Relaxed structures from a DFT study of a Ge dangling bond (backed by three Ge) near the interface of GeO2 on Ge(001)

They can include metastable forms and reference structures, such as a clean host or a free molecule. Learned potentials proposed many of the starting structures, and made any amorphous part.

A reaction's end (Ge124H6O63), relaxed in HSE06:
193
Lattice="11.3532 0 0 0 11.3532 0 0.4811 -0.3806 28.5721" pbc="T T T"
O 5.004 4.849 0.149
H 4.332 9.302 0.079
O 5.805 0.551 0.58
O 8.579 8.241 0.823
O 3.158 2.831 0.862
H 11.16 5.428 1.037
Ge 7.205 1.356 1.328
Ge 2.027 7.431 1.298
Ge 9.764 9.478 1.336
Ge 1.968 1.653 1.462
Ge 4.277 4.032 1.536
Ge 10.187 4.364 1.544
Ge 3.855 9.17 1.509
Ge 7.453 7.117 1.669
Ge 0.192 8.393 2.671
Ge 3.045 11.179 2.727
Ge 8.6 11.189 2.67
Ge 0.176 2.749 2.772
Ge 5.91 2.78 2.842
Ge 2.938 5.636 2.765
Ge 5.732 8.353 2.872
Ge 8.739 5.595 3.037
Ge 10.067 1.262 4.103
Ge 4.485 1.254 4.174
Ge 1.548 4.197 4.207
Ge 1.517 9.874 4.163
Ge 7.183 9.858 4.186
Ge 7.257 4.164 4.324
Ge 4.392 6.908 4.29
Ge 10.214 7.044 4.279
Ge 3.018 2.725 5.543
Ge 8.706 2.688 5.611
Ge 2.958 8.422 5.591
Ge 8.675 8.457 5.579
Ge 0.107 11.252 5.602
Ge 5.81 5.541 5.72
Ge 0.198 5.582 5.697
Ge 5.85 11.254 5.673
Ge 1.566 1.332 6.974
Ge 10.099 4.136 7.041
Ge 7.269 7.024 7.016
Ge 4.397 9.82 7.027
Ge 7.284 1.309 7.068
Ge 4.393 4.1 7.076
Ge 1.605 7.004 7.084
Ge 10.062 9.844 7.055
Ge 2.973 -0.091 8.402
Ge 0.179 2.73 8.445
Ge 8.667 5.582 8.416
Ge 5.839 8.416 8.446
Ge 8.675 -0.101 8.503
Ge 5.845 2.711 8.471
Ge 3.007 5.562 8.49
Ge 11.494 8.41 8.456
Ge 7.26 4.178 9.843
Ge 1.584 9.836 9.836
Ge 4.389 1.298 9.852
Ge 10.124 1.321 9.887
Ge 1.574 4.139 9.898
Ge 4.448 6.988 9.884
Ge 10.069 6.98 9.867
Ge 7.235 9.829 9.9
Ge 8.701 2.791 11.246
Ge 0.193 -0.125 11.278
Ge 5.77 -0.117 11.285
Ge 3.013 2.719 11.307
Ge 5.845 5.551 11.297
Ge 11.49 5.566 11.282
Ge 3.017 8.439 11.258
Ge 8.659 8.395 11.302
Ge 7.198 1.397 12.569
Ge 1.586 7.01 12.633
Ge 1.622 1.255 12.719
Ge 4.418 4.155 12.737
Ge 10.099 4.161 12.743
Ge 7.23 6.973 12.725
Ge 10.126 9.813 12.684
Ge 4.377 9.835 12.77
Ge 8.622 -0.029 13.883
Ge 5.848 2.722 14.138
Ge 11.566 2.686 14.08
Ge 2.961 5.607 14.083
Ge 5.777 8.369 14.146
Ge 11.584 8.389 14.119
Ge 8.675 5.604 14.153
Ge 2.986 -0.118 14.272
Ge 7.311 9.866 15.306
Ge 10.058 1.253 15.368
Ge 1.622 4.119 15.487
Ge 10.179 6.967 15.548
Ge 4.516 1.266 15.643
Ge 7.256 4.167 15.555
Ge 4.269 7.024 15.616
Ge 1.553 9.773 15.722
Ge 9.17 8.949 16.555
Ge 10.888 10.77 16.716
Ge 8.942 2.888 16.779
Ge 6.022 -0.222 16.895
Ge 3.332 3.034 16.906
Ge 11.346 5.269 16.879
Ge 5.638 5.456 16.87
O 10.089 4.105 17.297
Ge 2.949 8.4 17.278
O 4.494 4.247 17.494
H 6.911 0.63 17.8
H 0.586 5.648 18.215
O 6.39 6.417 18.163
O 8.425 8.816 18.165
O 10.819 0.139 18.347
O 8.456 2.165 18.324
O 2.537 2.463 18.378
Ge 4.703 9.723 18.384
O 2.094 7.427 18.564
O 10.684 7.487 19.334
O 3.973 11.07 19.265
O 6.754 3.906 19.566
O 5.522 8.725 19.603
Ge 6.366 7.207 19.722
Ge 9.205 8.387 19.658
O 1.108 9.713 19.671
Ge 8.252 3.018 19.822
Ge 0.963 7.982 19.79
Ge 11.09 10.773 19.902
Ge 2.621 2.953 20.047
O 9.646 3.986 20.182
O 3.861 4.149 20.272
O 1.129 3.739 20.448
O 7.963 7.454 20.425
O 9.726 9.834 20.496
Ge 5.512 4.407 20.707
Ge 3.988 0.225 20.918
O 5.638 6.132 20.905
O 11.539 0.685 20.972
O 2.893 1.564 21.057
O 8.036 1.915 21.152
O 5.606 0.708 21.347
Ge 10.975 3.875 21.301
O 1.238 7.564 21.46
O 3.527 10.232 21.91
Ge 6.578 1.924 22.114
O 10.923 5.393 22.105
O 5.888 3.53 22.169
Ge 11.279 1.072 22.649
O 10.713 2.713 22.563
O 5.687 8.402 22.592
Ge 0.433 6.721 22.774
Ge 4.44 9.498 23.192
O 10.121 -0.043 23.262
O 3.412 2.879 23.646
O 10.45 7.533 23.607
O 1.325 0.998 23.686
O 6.98 1.544 23.748
O 7.707 6.416 23.708
Ge 6.12 7.168 23.779
O 1.72 6.272 23.869
H 3.929 3.584 24.047
O 4.676 6.145 23.976
O 3.252 8.628 24.123
O 5.06 10.818 24.149
Ge 2.113 2.25 24.61
Ge 9.24 6.715 24.602
Ge 3.192 6.941 24.554
O 7.945 10.389 24.617
Ge 6.579 0.118 24.653
Ge 9.55 -0.277 24.899
O 0.981 3.536 24.911
O 10.04 5.247 25.12
O 6.044 8.221 25.181
O 10.459 9.786 25.615
H 9.54 0.995 25.721
O 2.805 1.533 26.04
Ge 11.231 4.311 25.994
O 8.731 7.62 26.02
O 6.426 0.67 26.302
O 3.073 6.697 26.281
Ge 7.099 8.007 26.535
O 1.686 10.229 26.482
O 10.372 3.019 26.812
Ge 11.536 9.465 26.918
O 0.484 7.757 26.951
Ge 2.663 0.167 27.093
O 0.841 5.123 27.213
O 6.408 6.606 27.296
Ge 1.74 6.627 27.436
O 6.897 9.449 27.494
O 4.201 10.781 27.466
Ge 5.939 10.932 27.559
O 8.107 4.336 27.694
Ge 9.356 3.223 28.233
O 1.797 0.658 28.524
Ge 6.947 5.414 28.456
O 10.838 9.921 28.456
O 8.622 1.653 28.561

A reaction's end (Ge124H6O63), relaxed in HSE06:
193
Lattice="11.3532 0 0 0 11.3532 0 0.4811 -0.3806 28.5721" pbc="T T T"
O 1.374 0.94 0.045
O 8.062 2.034 0.005
O 5.022 4.843 0.167
O 5.799 0.449 0.583
O 8.608 8.244 0.827
O 3.164 2.839 0.86
H 11.165 5.401 1
H 2.952 8.345 1.034
Ge 1.809 7.212 1.233
Ge 4.35 9.674 1.237
Ge 9.767 9.5 1.339
Ge 7.173 1.329 1.36
Ge 2.03 1.632 1.526
Ge 4.286 4.027 1.547
Ge 10.2 4.342 1.543
Ge 7.463 7.162 1.712
Ge 0.191 8.416 2.674
Ge 8.626 11.208 2.697
Ge 0.215 2.756 2.778
Ge 2.958 5.636 2.772
Ge 3.17 11.226 2.815
Ge 5.909 2.786 2.869
Ge 5.805 8.502 2.891
Ge 8.769 5.611 3.028
Ge 10.097 1.291 4.113
Ge 1.578 9.885 4.141
Ge 1.569 4.213 4.23
Ge 4.415 6.998 4.229
Ge 4.508 1.321 4.273
Ge 7.286 4.184 4.318
Ge 10.234 7.059 4.293
Ge 7.266 9.888 4.267
Ge 8.728 2.711 5.622
Ge 3.043 2.785 5.605
Ge 2.986 8.448 5.597
Ge 8.738 8.479 5.63
Ge 0.145 11.26 5.586
Ge 5.896 -0.064 5.714
Ge 0.227 5.609 5.71
Ge 5.822 5.591 5.673
Ge 1.586 1.348 6.982
Ge 10.123 4.16 7.048
Ge 7.285 7.043 7.013
Ge 4.426 9.845 7.039
Ge 7.322 1.343 7.101
Ge 4.43 4.169 7.093
Ge 1.638 7.031 7.095
Ge 10.122 9.873 7.083
Ge 2.997 -0.07 8.412
Ge 8.683 5.603 8.419
Ge 8.714 -0.076 8.521
Ge 0.199 2.747 8.453
Ge 5.873 2.754 8.481
Ge 3.036 5.602 8.513
Ge 0.185 8.434 8.479
Ge 5.863 8.434 8.454
Ge 4.414 1.327 9.852
Ge 10.153 1.344 9.907
Ge 1.599 4.159 9.9
Ge 7.287 4.205 9.861
Ge 4.473 7.019 9.907
Ge 10.092 7.001 9.868
Ge 1.619 9.858 9.858
Ge 7.262 9.85 9.904
Ge 0.218 -0.107 11.294
Ge 5.792 -0.095 11.285
Ge 3.034 2.738 11.311
Ge 8.725 2.813 11.26
Ge 5.868 5.574 11.312
Ge 11.509 5.583 11.284
Ge 8.682 8.413 11.306
Ge 3.045 8.464 11.282
Ge 7.219 1.414 12.573
Ge 1.605 7.026 12.639
Ge 1.647 1.275 12.729
Ge 4.437 4.172 12.742
Ge 7.255 6.995 12.735
Ge 10.145 9.827 12.692
Ge 10.122 4.182 12.753
Ge 4.403 9.86 12.783
Ge 8.636 -0.017 13.888
Ge 5.865 2.734 14.14
Ge 11.586 2.702 14.086
Ge 2.976 5.62 14.088
Ge 0.246 8.4 14.126
Ge 8.695 5.623 14.162
Ge 5.8 8.388 14.153
Ge 3.007 -0.1 14.283
Ge 7.325 9.884 15.318
Ge 10.076 1.264 15.367
Ge 1.639 4.133 15.495
Ge 7.27 4.183 15.552
Ge 4.288 7.036 15.615
Ge 10.198 6.98 15.562
Ge 4.538 1.279 15.651
Ge 1.568 9.787 15.725
Ge 9.183 8.962 16.56
Ge 10.902 10.783 16.718
Ge 8.949 2.895 16.769
Ge 6.027 -0.217 16.913
Ge 3.35 3.044 16.905
Ge 11.357 5.271 16.89
Ge 5.65 5.466 16.872
O 10.099 4.104 17.297
Ge 2.954 8.399 17.273
O 4.503 4.262 17.499
H 6.91 0.625 17.831
H 0.595 5.623 18.235
O 6.404 6.416 18.172
O 8.425 8.828 18.166
O 8.444 2.163 18.304
O 10.828 0.151 18.35
O 2.565 2.45 18.375
Ge 4.697 9.721 18.39
O 2.097 7.408 18.547
O 10.674 7.475 19.314
O 3.951 11.055 19.279
O 6.732 3.893 19.557
O 5.514 8.72 19.609
O 1.111 9.691 19.633
Ge 6.367 7.207 19.729
Ge 9.205 8.387 19.654
Ge 8.23 3.003 19.806
Ge 0.958 7.963 19.765
Ge 11.106 10.76 19.891
Ge 2.622 2.954 20.04
O 9.627 3.964 20.168
O 3.84 4.175 20.272
O 1.112 3.716 20.416
O 7.963 7.464 20.431
O 9.743 9.826 20.494
Ge 5.498 4.404 20.701
Ge 3.969 0.214 20.929
O 5.648 6.127 20.915
O 11.588 0.647 20.974
O 2.912 1.584 21.069
O 8.01 1.895 21.131
Ge 10.962 3.844 21.276
O 5.595 0.663 21.367
O 1.214 7.552 21.441
O 3.479 10.24 21.934
Ge 6.558 1.907 22.1
O 10.903 5.365 22.074
O 5.858 3.507 22.154
O 10.704 2.675 22.533
Ge 11.286 1.042 22.641
O 5.628 8.397 22.585
Ge 0.399 6.699 22.743
O 10.117 -0.069 23.239
Ge 4.393 9.492 23.208
O 10.406 7.497 23.573
O 1.325 0.96 23.689
O 6.959 1.538 23.738
O 3.395 2.855 23.711
O 7.649 6.392 23.651
Ge 6.067 7.146 23.749
O 1.675 6.252 23.846
O 4.624 6.122 23.953
H 3.902 3.556 24.131
O 3.212 8.609 24.141
O 5.03 10.801 24.171
Ge 9.183 6.669 24.543
Ge 3.144 6.913 24.54
Ge 6.561 0.106 24.633
Ge 2.072 2.219 24.637
O 7.918 10.369 24.57
Ge 9.521 -0.296 24.868
O 0.895 3.478 24.872
O 9.938 5.168 25.032
O 6.004 8.174 25.169
O 10.422 9.772 25.604
H 9.498 0.979 25.685
Ge 11.113 4.239 25.929
O 8.7 7.569 25.971
O 2.709 1.544 26.113
O 6.443 0.66 26.29
O 2.996 6.622 26.261
Ge 7.08 7.968 26.507
O 1.654 10.223 26.485
O 10.275 2.958 26.784
O 11.782 7.741 26.902
Ge 11.503 9.453 26.901
Ge 2.643 0.139 27.124
O 0.696 5.076 27.145
O 6.393 6.601 27.322
Ge 1.624 6.549 27.368
O 6.922 9.432 27.443
O 4.206 10.746 27.389
Ge 5.942 10.896 27.514
O 8.125 4.375 27.743
Ge 9.327 3.201 28.248
O 10.825 9.921 28.443
Ge 6.951 5.439 28.505
